Relaxed surfaces of SnCu2Ni (Pmn21)

Miller indices refer to the conventional cell with roughly a = 4.3 Å, b = 4.6 Å, c = 5.5 Å. A slab's termination, or an adsorbate's site, needn't be the most stable one. Unless it was free, the lattice is the bulk crystal's, which may come from another functional.

A (100) slab (8 Cu, 4 Ni and 4 Sn atoms), relaxed in RPBE:
16
Lattice="4.7541 0 0 0 5.5413 0 0 0 20.8339" pbc="T T F"
Sn 3.17 0.039 6.908
Cu 0.779 4.153 7.15
Cu 3.283 2.77 7.182
Ni 0.819 1.347 7.269
Cu 3.975 1.318 9.298
Sn 1.551 2.756 9.33
Ni 3.921 4.173 9.299
Cu 1.48 5.499 9.347
Ni 0.833 1.403 11.535
Cu 3.274 2.728 11.487
Cu 0.78 4.089 11.536
Sn 3.203 5.527 11.504
Ni 3.935 4.117 13.565
Cu 3.975 1.382 13.684
Cu 1.471 5.54 13.652
Sn 1.584 2.81 13.926

A (100) slab with H added as an adsorbate (16 Cu, 1 H, 8 Ni and 8 Sn atoms), relaxed in RPBE with the first 16 atoms held:
33
Lattice="4.7541 5.5413 0 -4.7541 5.5413 0 0 0 20.8339" pbc="T T F"
Sn -1.584 5.58 5.658
Sn 3.17 5.58 5.658
Cu -1.471 2.77 5.932
Cu 0.779 4.153 5.9
Cu -1.471 8.311 5.932
Cu 0.779 9.694 5.9
Ni 0.819 1.347 6.019
Ni 0.819 6.888 6.019
Cu -0.78 1.318 8.048
Ni -0.833 4.173 8.049
Cu -0.78 6.86 8.048
Ni -0.833 9.715 8.049
Sn 1.551 2.756 8.08
Cu -3.274 5.499 8.097
Cu 1.48 5.499 8.097
Sn 1.551 8.297 8.08
Cu -1.475 2.694 10.241
Ni 0.83 1.414 10.257
Cu 0.742 4.101 10.259
Sn -1.594 5.532 10.279
Sn 3.195 5.523 10.255
Ni 0.804 6.936 10.274
Cu -1.472 8.297 10.26
Cu 0.774 9.626 10.275
Ni -0.856 4.07 12.309
Cu 1.39 5.523 12.381
Cu -0.823 6.927 12.443
Ni -0.808 9.693 12.391
Cu -0.773 1.357 12.493
Cu -3.296 5.518 12.478
Sn 1.574 2.82 12.637
Sn 1.57 8.302 12.645
H 4.534 5.414 13.268

A (100) slab with H added as an adsorbate (16 Cu, 1 H, 8 Ni and 8 Sn atoms), relaxed in RPBE with the first 16 atoms held:
33
Lattice="4.7541 5.5413 0 -4.7541 5.5413 0 0 0 20.8339" pbc="T T F"
Sn -1.584 5.58 5.658
Sn 3.17 5.58 5.658
Cu -1.471 2.77 5.932
Cu 0.779 4.153 5.9
Cu -1.471 8.311 5.932
Cu 0.779 9.694 5.9
Ni 0.819 1.347 6.019
Ni 0.819 6.888 6.019
Cu -0.78 1.318 8.048
Ni -0.833 4.173 8.049
Cu -0.78 6.86 8.048
Ni -0.833 9.715 8.049
Sn 1.551 2.756 8.08
Cu -3.274 5.499 8.097
Cu 1.48 5.499 8.097
Sn 1.551 8.297 8.08
Sn 3.194 5.527 10.211
Ni 0.803 1.393 10.268
Cu -1.479 2.715 10.257
Cu 0.787 4.105 10.296
Sn -1.563 5.523 10.261
Ni 0.843 6.923 10.303
Cu -1.476 8.274 10.265
Cu 0.747 9.63 10.283
Ni -0.816 4.095 12.32
Cu -3.293 5.541 12.384
Cu -0.76 6.922 12.434
Ni -0.903 9.734 12.374
Cu -0.83 1.347 12.491
Cu 1.513 5.532 12.489
Sn 1.538 2.753 12.641
Sn 1.537 8.39 12.657
H 3.213 5.446 13.253
